Relaxed structures: R3c BiFeO3(11-20) on F-43m GaAs(110)

1 cell of BiFeO3(11-20) on 2 of GaAs(110), with [1-10-1] along [001]; the film is strained by +1.7% and +0.9% in the plane and −0.7% along its normal. The learned potential PET-MAD placed the film on the substrate, for up to three pairs of terminations. DFT then relaxed up to 6 Å on each side of the interface, with the rest of the substrate held and the rest of the film rigid, and the same atoms of each slab alone.

The interface (24 As, 14 Bi, 14 Fe, 24 Ga and 42 O atoms), relaxed in r2SCAN+rVV10:
118
Lattice="0 5.6497 0 -7.9899 0 0 0 0 56" pbc="T T F"
As -4.003 1.229 6.681
As -0.008 1.229 6.681
Ga -6 2.421 7.351
Ga -2.005 2.421 7.351
Ga -3.996 0.015 8.835
Ga -0.001 0.015 8.835
As -5.995 4.246 8.935
As -2 4.246 8.935
As -3.996 1.387 10.901
As -0.001 1.387 10.901
Ga -5.992 2.811 10.932
Ga -1.998 2.811 10.932
Ga -3.995 0 12.914
Ga 0 0 12.914
As -5.992 4.237 12.914
As -1.998 4.237 12.914
As -3.995 1.412 14.912
As 0 1.412 14.912
Ga -5.992 2.825 14.912
Ga -1.998 2.825 14.912
Ga -3.995 0 16.909
Ga 0 0 16.909
As -5.992 4.237 16.909
As -1.998 4.237 16.909
As -3.995 1.412 18.907
As 0 1.412 18.907
Ga -5.992 2.825 18.907
Ga -1.998 2.825 18.907
Ga -3.995 0 20.904
Ga 0 0 20.904
As -5.992 4.237 20.904
As -1.998 4.237 20.904
As -3.995 1.412 22.901
As 0 1.412 22.901
Ga -5.992 2.825 22.901
Ga -1.998 2.825 22.901
As -5.991 4.234 24.904
As -1.993 4.239 24.898
Ga -7.984 5.644 24.89
Ga -3.995 5.642 24.883
As -3.992 1.434 26.85
As -7.981 1.425 26.872
Ga -5.99 2.842 26.923
Ga -1.988 2.827 26.897
Ga -4.005 0.021 28.81
Ga -7.958 0.039 28.862
As -5.985 4.212 28.942
As -1.985 4.228 28.891
O -3.979 1.05 30.362
O -7.954 1.051 30.432
Bi -1.988 2.85 31.369
Bi -5.944 2.862 31.519
Fe -7.981 5.449 31.825
Fe -3.955 5.471 31.766
O -1.943 5.071 31.891
O -5.977 5.102 32.038
O -7.978 3.48 32.421
O -3.923 3.572 32.474
O -3.785 0.99 33.172
O -0.013 0.811 33.415
O -5.921 2.433 34.035
Fe -7.924 2.71 34.274
Fe -4 2.663 34.296
Bi -2.097 0.224 34.378
Bi -6.074 0.21 34.451
O -1.894 2.437 34.547
O -7.54 4.142 35.527
O -4.018 1.075 35.631
O -7.527 1.343 35.889
O -3.986 3.79 35.944
O -1.879 5.263 36.725
Bi -6.195 3.027 37.085
Bi -2.2 3.026 37.075
Fe -7.982 5.534 37.08
Fe -3.987 5.534 37.08
O -5.873 5.263 37.434
O -7.982 3.789 38.214
O -3.548 1.267 38.347
O -3.547 4.09 38.57
O -7.98 0.965 38.702
O -5.874 2.439 39.484
Bi -6.195 0.201 39.833
Bi -2.2 0.202 39.844
Fe -7.982 2.709 39.838
Fe -3.988 2.709 39.838
O -1.878 2.438 40.193
O -3.988 0.965 40.972
O -7.542 4.092 41.105
O -7.542 1.265 41.328
O -3.986 3.79 41.461
O -1.879 5.263 42.242
Bi -6.195 3.027 42.602
Bi -2.2 3.026 42.592
Fe -7.982 5.534 42.597
Fe -3.987 5.534 42.597
O -5.873 5.263 42.951
O -7.982 3.789 43.731
O -3.548 1.267 43.864
O -3.529 4.119 44.092
O -0.015 0.974 44.191
O -5.783 2.502 44.863
Bi -6.025 0.322 45.174
Bi -2.138 0.247 45.309
Fe -0.03 2.793 45.38
Fe -3.953 2.827 45.452
O -1.914 2.443 45.725
O -4.075 1.028 46.481
O -7.238 1.458 46.649
O -7.596 4.071 46.763
O -4.336 3.856 47.07
O -1.653 0.177 47.604
Fe -7.827 0.239 47.97
Fe -4.399 5.515 47.984
Bi -6.358 3.007 48.169
Bi -2.232 2.074 48.454
O -6.202 5.236 48.618
O -0.173 1.777 49.117
O -3.643 0.78 49.338

The strained slab of R3c BiFeO3(11-20) alone (14 Bi, 14 Fe and 42 O atoms), relaxed in r2SCAN+rVV10:
70
Lattice="0 5.6497 0 -7.9899 0 0 0 0 32" pbc="T T F"
O -4.023 2.011 6.532
O -0.209 5.251 6.554
O -7.108 2.455 6.987
Bi -1.144 3.517 7.153
Bi -5.27 3.496 7.355
Fe -7.305 0.733 7.648
Fe -3.822 0.68 7.722
O -2.823 4.76 8.114
O -5.596 0.296 8.259
O -3.024 1.526 9.14
O -0.384 3.928 9.107
O -0.111 1.006 9.369
O -5.275 3.208 9.522
Bi -1.861 5.434 10.033
Fe -0.138 2.602 10.524
Fe -3.826 2.51 10.566
Bi -6.069 5.537 10.587
O -1.908 2.692 11.037
O -4.325 0.966 11.597
O -7.417 4.066 11.691
O -7.429 1.291 11.904
O -3.979 3.789 12.105
O -1.872 5.263 12.887
Bi -6.188 3.027 13.246
Bi -2.193 3.025 13.236
Fe -7.976 5.534 13.241
Fe -3.98 5.534 13.241
O -5.866 5.262 13.595
O -7.976 3.789 14.375
O -3.541 1.266 14.508
O -3.541 4.089 14.731
O -7.974 0.964 14.864
O -5.867 2.438 15.645
Bi -6.188 0.2 15.995
Bi -2.193 0.202 16.005
Fe -7.975 2.709 15.999
Fe -3.981 2.709 15.999
O -1.871 2.437 16.354
O -3.981 0.964 17.134
O -7.536 4.091 17.267
O -7.536 1.264 17.49
O -3.979 3.789 17.622
O -1.872 5.263 18.404
Bi -6.188 3.027 18.764
Bi -2.193 3.025 18.753
Fe -7.976 5.534 18.758
Fe -3.98 5.534 18.758
O -5.866 5.262 19.113
O -7.976 3.789 19.892
O -3.541 1.266 20.025
O -3.522 4.118 20.253
O -0.009 0.973 20.353
O -5.776 2.501 21.024
Bi -6.019 0.322 21.335
Bi -2.131 0.246 21.471
Fe -0.024 2.792 21.541
Fe -3.947 2.826 21.613
O -1.908 2.443 21.887
O -4.068 1.028 22.643
O -7.231 1.458 22.811
O -7.59 4.07 22.924
O -4.33 3.856 23.231
O -1.647 0.176 23.765
Fe -7.82 0.239 24.132
Fe -4.393 5.514 24.146
Bi -6.352 3.007 24.33
Bi -2.225 2.073 24.616
O -6.195 5.235 24.779
O -0.167 1.776 25.278
O -3.636 0.779 25.499

The interface (24 As, 14 Bi, 14 Fe, 24 Ga and 42 O atoms), relaxed in r2SCAN+rVV10:
118
Lattice="0 5.6497 0 -7.9899 0 0 0 0 56" pbc="T T F"
As -4.003 1.229 6.587
As -0.008 1.229 6.587
Ga -6 2.421 7.256
Ga -2.005 2.421 7.256
Ga -3.996 0.015 8.741
Ga -0.001 0.015 8.741
As -5.995 4.246 8.84
As -2 4.246 8.84
As -3.996 1.387 10.806
As -0.001 1.387 10.806
Ga -5.992 2.811 10.838
Ga -1.998 2.811 10.838
Ga -3.995 0 12.82
Ga 0 0 12.82
As -5.992 4.237 12.82
As -1.998 4.237 12.82
As -3.995 1.412 14.817
As 0 1.412 14.817
Ga -5.992 2.825 14.817
Ga -1.998 2.825 14.817
Ga -3.995 0 16.815
Ga 0 0 16.815
As -5.992 4.237 16.815
As -1.998 4.237 16.815
As -3.995 1.412 18.812
As 0 1.412 18.812
Ga -5.992 2.825 18.812
Ga -1.998 2.825 18.812
Ga -3.995 0 20.809
Ga 0 0 20.809
As -5.992 4.237 20.809
As -1.998 4.237 20.809
As -3.995 1.412 22.807
As 0 1.412 22.807
Ga -5.992 2.825 22.807
Ga -1.998 2.825 22.807
Ga -3.999 0.011 24.809
As -5.981 4.235 24.802
As -1.999 4.25 24.786
Ga -7.977 5.639 24.793
Ga -1.992 2.804 26.744
As -7.978 1.427 26.767
As -4 1.413 26.814
Ga -5.988 2.849 26.816
Ga -7.962 0.019 28.744
As -1.941 4.198 28.727
As -6.01 4.236 28.831
Ga -3.944 5.6 28.793
O -7.955 1.048 30.3
O -3.73 1.05 30.319
Bi -2.293 2.665 31.035
O -4.068 3.873 31.072
Bi -5.895 2.708 31.255
Fe -0.052 0.081 31.895
Fe -3.639 5.526 32.001
O -1.803 5.134 32.124
O -6.844 4.324 32.401
O -4.146 1.456 32.903
O -7.587 1.279 33.188
O -4 4.422 33.636
O -1.807 2.841 34.193
Fe -3.873 2.494 34.438
Bi -5.99 5.046 34.5
Fe -7.926 2.472 34.56
Bi -2.061 4.972 34.669
O -5.855 2.88 34.855
O -7.964 4.263 35.587
O -3.493 1.118 35.785
O -7.907 1.411 36.135
O -3.405 3.88 36.104
O -5.8 5.587 36.916
Bi -6.121 2.175 37.266
Bi -2.126 2.173 37.276
Fe -7.908 5.316 37.27
Fe -3.914 5.316 37.27
O -1.804 5.587 37.625
O -3.914 1.411 38.405
O -7.469 3.934 38.538
O -7.468 1.111 38.761
O -3.912 4.235 38.893
O -1.805 2.762 39.675
Fe -7.909 2.491 40.029
Fe -3.913 2.491 40.029
Bi -6.121 4.998 40.034
Bi -2.126 5 40.024
O -5.799 2.763 40.384
O -7.909 4.236 41.163
O -3.474 1.109 41.296
O -3.474 3.936 41.519
O -7.907 1.411 41.652
O -5.8 5.587 42.433
Bi -6.121 2.175 42.783
Bi -2.126 2.173 42.793
Fe -7.908 5.316 42.788
Fe -3.914 5.316 42.788
O -1.804 5.587 43.142
O -3.914 1.411 43.922
O -7.469 3.934 44.055
O -7.469 1.099 44.233
O -3.938 4.276 44.425
O -1.866 2.727 45.147
Fe -0.007 2.461 45.508
Bi -6.169 4.975 45.495
Bi -2.123 5.015 45.521
Fe -3.82 2.464 45.595
O -5.698 2.764 45.927
O -7.946 4.139 46.563
O -3.397 0.982 46.79
O -7.854 1.339 46.994
O -3.349 3.881 47.108
Bi -6.122 1.965 48.111
O -5.936 5.241 48.088
Fe -4.045 5.257 48.106
Fe -7.727 4.585 48.388
Bi -1.9 1.711 48.645
O -1.041 5.554 49.1
O -7.577 2.988 49.256
O -3.629 0.714 49.453

The strained slab of R3c BiFeO3(11-20) alone (14 Bi, 14 Fe and 42 O atoms), relaxed in r2SCAN+rVV10:
70
Lattice="0 5.6497 0 -7.9899 0 0 0 0 32" pbc="T T F"
O -3.843 0.615 6.44
O -3.749 3.205 6.657
O -6.491 5.454 6.83
Bi -5.575 1.702 7.171
Bi -2.349 1.853 7.537
Fe -3.641 4.767 7.588
O -1.766 5.099 7.875
Fe -7.866 5.105 7.97
O -4.075 1.379 8.829
O -7.28 3.665 8.992
O -7.534 0.825 9.22
O -4.011 4.2 9.374
O -1.819 2.655 9.96
Fe -7.87 2.318 10.329
Fe -3.91 2.417 10.473
Bi -2.059 4.844 10.499
Bi -6.082 4.864 10.503
O -5.781 2.663 10.919
O -0.01 4.183 11.571
O -3.405 1.005 11.705
O -3.383 3.824 11.95
O -7.888 1.358 12.072
O -5.781 5.534 12.854
Bi -6.102 2.122 13.203
Bi -2.107 2.12 13.213
Fe -7.889 5.263 13.208
Fe -3.895 5.263 13.208
O -1.786 5.534 13.563
O -3.895 1.358 14.342
O -7.45 3.881 14.475
O -7.45 1.058 14.698
O -3.893 4.182 14.831
O -1.786 2.709 15.612
Fe -7.89 2.438 15.967
Fe -3.895 2.438 15.967
Bi -6.102 4.945 15.972
Bi -2.107 4.946 15.962
O -5.78 2.71 16.321
O -7.89 4.183 17.101
O -3.455 1.056 17.234
O -3.455 3.883 17.457
O -7.888 1.358 17.589
O -5.781 5.534 18.371
Bi -6.102 2.122 18.721
Bi -2.107 2.12 18.731
Fe -7.889 5.263 18.725
Fe -3.895 5.263 18.725
O -1.786 5.534 19.08
O -3.895 1.358 19.859
O -7.45 3.881 19.992
O -7.45 1.046 20.17
O -3.919 4.223 20.363
O -1.848 2.674 21.085
Fe -7.978 2.408 21.445
Bi -6.151 4.922 21.433
Fe -3.802 2.411 21.533
Bi -2.104 4.962 21.459
O -5.679 2.711 21.865
O -7.927 4.086 22.501
O -3.379 0.929 22.728
O -7.836 1.286 22.932
O -3.331 3.828 23.046
Bi -6.104 1.912 24.049
O -5.917 5.188 24.026
Fe -4.027 5.204 24.044
Fe -7.708 4.532 24.325
Bi -1.882 1.658 24.582
O -1.023 5.501 25.037
O -7.558 2.935 25.194
O -3.61 0.661 25.391

The interface (24 As, 14 Bi, 14 Fe, 24 Ga and 42 O atoms), relaxed in r2SCAN+rVV10:
118
Lattice="0 5.6497 0 -7.9899 0 0 0 0 56" pbc="T T F"
As -4.003 1.229 6.586
As -0.008 1.229 6.586
Ga -6 2.421 7.255
Ga -2.005 2.421 7.255
Ga -3.996 0.015 8.74
Ga -0.001 0.015 8.74
As -5.995 4.246 8.84
As -2 4.246 8.84
As -3.996 1.387 10.806
As -0.001 1.387 10.806
Ga -5.992 2.811 10.837
Ga -1.998 2.811 10.837
Ga -3.995 0 12.819
Ga 0 0 12.819
As -5.992 4.237 12.819
As -1.998 4.237 12.819
As -3.995 1.412 14.816
As 0 1.412 14.816
Ga -5.992 2.825 14.816
Ga -1.998 2.825 14.816
Ga -3.995 0 16.814
Ga 0 0 16.814
As -5.992 4.237 16.814
As -1.998 4.237 16.814
As -3.995 1.412 18.811
As 0 1.412 18.811
Ga -5.992 2.825 18.811
Ga -1.998 2.825 18.811
Ga -3.995 0 20.809
Ga 0 0 20.809
As -5.992 4.237 20.809
As -1.998 4.237 20.809
As -3.995 1.412 22.806
As 0 1.412 22.806
Ga -5.992 2.825 22.806
Ga -1.998 2.825 22.806
As -5.992 4.243 24.795
As -1.998 4.213 24.82
Ga -3.978 5.637 24.791
Ga -0.017 5.639 24.785
As -3.974 1.413 26.777
As -0.016 1.419 26.761
Ga -5.984 2.792 26.761
Ga -1.999 2.878 26.891
Ga -7.961 5.571 28.67
Ga -3.99 5.612 28.728
As -5.975 4.125 28.792
As -1.989 4.177 28.979
O -7.681 1.087 30.159
O -4.29 1.139 30.259
Bi -6.068 2.255 30.974
O -2.033 0.196 31.505
Bi -2.218 2.374 31.669
Fe -0.138 0.108 31.842
Fe -4.112 5.592 31.861
O -6.058 5.612 32.052
O -0.289 1.82 32.719
O -3.639 4.083 32.866
O -3.794 1.388 33.069
O -0.203 4.568 33.322
O -6.05 3.046 34.118
Fe -4.186 2.747 34.371
Fe -0.052 2.749 34.381
Bi -6.282 5.227 34.399
Bi -2.262 5.184 34.449
O -2.014 3.02 34.739
O -4.154 4.498 35.507
O -7.68 1.326 35.63
O -7.706 4.151 35.904
O -4.138 1.667 35.993
O -2.031 0.193 36.775
Bi -6.347 2.43 37.135
Bi -2.352 2.431 37.124
Fe -4.139 5.572 37.129
Fe -0.145 5.572 37.129
O -6.025 0.194 37.484
O -0.145 1.667 38.263
O -3.7 4.19 38.396
O -3.7 1.367 38.619
O -0.143 4.492 38.752
O -6.026 3.018 39.533
Fe -4.14 2.748 39.888
Fe -0.144 2.747 39.888
Bi -6.347 5.256 39.883
Bi -2.352 5.254 39.893
O -2.03 3.019 40.242
O -4.14 4.492 41.022
O -7.695 1.365 41.155
O -7.694 4.192 41.378
O -4.138 1.667 41.51
O -2.031 0.193 42.292
Bi -2.352 2.431 42.641
Fe -4.139 5.572 42.646
Fe -0.145 5.572 42.646
Bi -6.347 2.43 42.652
O -6.025 0.194 43.001
O -0.145 1.667 43.78
O -3.7 4.19 43.913
O -3.706 1.342 44.115
O -0.106 4.495 44.257
O -5.953 3.044 44.967
Bi -6.179 5.207 45.258
Bi -2.283 5.239 45.341
Fe -4.07 2.726 45.425
Fe -0.147 2.782 45.382
O -2.032 3.024 45.694
O -7.469 1.438 46.561
O -4.129 4.528 46.553
O -7.604 4.081 46.903
O -4.331 1.733 47.014
O -1.84 0.197 47.521
Fe -0.003 0.036 47.842
Fe -4.366 0.049 47.977
Bi -6.428 2.399 48.224
O -6.159 0.151 48.447
Bi -2.297 2.067 48.5
O -0.255 1.516 49.127
O -3.555 0.715 49.468

The strained slab of R3c BiFeO3(11-20) alone (14 Bi, 14 Fe and 42 O atoms), relaxed in r2SCAN+rVV10:
70
Lattice="0 5.6497 0 -7.9899 0 0 0 0 33.6" pbc="T T F"
O -7.504 0.814 7.17
O -4.257 1.558 7.533
O -2.143 0.069 8.161
Bi -6.249 2.093 8.21
Bi -2.433 2.381 8.454
Fe -0.337 0.027 8.628
Fe -3.977 5.615 8.766
O -5.856 0.191 9.161
O -0.404 1.653 9.674
O -3.595 3.987 9.703
O -3.458 1.328 10.098
O -0.154 4.475 10.131
O -6.014 2.96 10.962
Fe -0.088 2.679 11.234
Fe -4.126 2.736 11.287
Bi -6.317 5.181 11.315
Bi -2.179 5.177 11.422
O -1.995 3 11.721
O -4.122 4.498 12.38
O -7.669 1.296 12.537
O -7.735 4.114 12.808
O -4.129 1.655 12.898
O -2.022 0.181 13.68
Bi -6.338 2.417 14.039
Bi -2.343 2.419 14.029
Fe -4.13 5.56 14.034
Fe -0.136 5.56 14.034
O -6.016 0.182 14.389
O -0.136 1.655 15.168
O -3.691 4.178 15.301
O -3.691 1.355 15.524
O -0.134 4.48 15.657
O -6.017 3.006 16.438
Fe -4.131 2.735 16.792
Fe -0.135 2.735 16.793
Bi -6.338 5.244 16.788
Bi -2.343 5.242 16.798
O -2.021 3.007 17.147
O -4.131 4.48 17.927
O -7.686 1.353 18.06
O -7.686 4.18 18.283
O -4.129 1.655 18.415
O -2.022 0.181 19.197
Bi -2.343 2.419 19.547
Bi -6.338 2.417 19.557
Fe -4.13 5.56 19.551
Fe -0.136 5.56 19.551
O -6.016 0.182 19.906
O -0.136 1.655 20.685
O -3.691 4.178 20.818
O -3.698 1.33 21.02
O -0.097 4.483 21.162
O -5.945 3.031 21.872
Bi -6.17 5.195 22.163
Bi -2.274 5.226 22.247
Fe -4.061 2.714 22.33
Fe -0.138 2.77 22.287
O -2.023 3.012 22.599
O -7.46 1.426 23.466
O -4.12 4.516 23.458
O -7.595 4.069 23.808
O -4.322 1.72 23.919
O -1.831 0.185 24.426
Fe -7.984 0.024 24.747
Fe -4.358 0.036 24.882
Bi -6.42 2.387 25.129
O -6.15 0.139 25.352
Bi -2.288 2.055 25.405
O -0.247 1.504 26.032
O -3.546 0.703 26.373
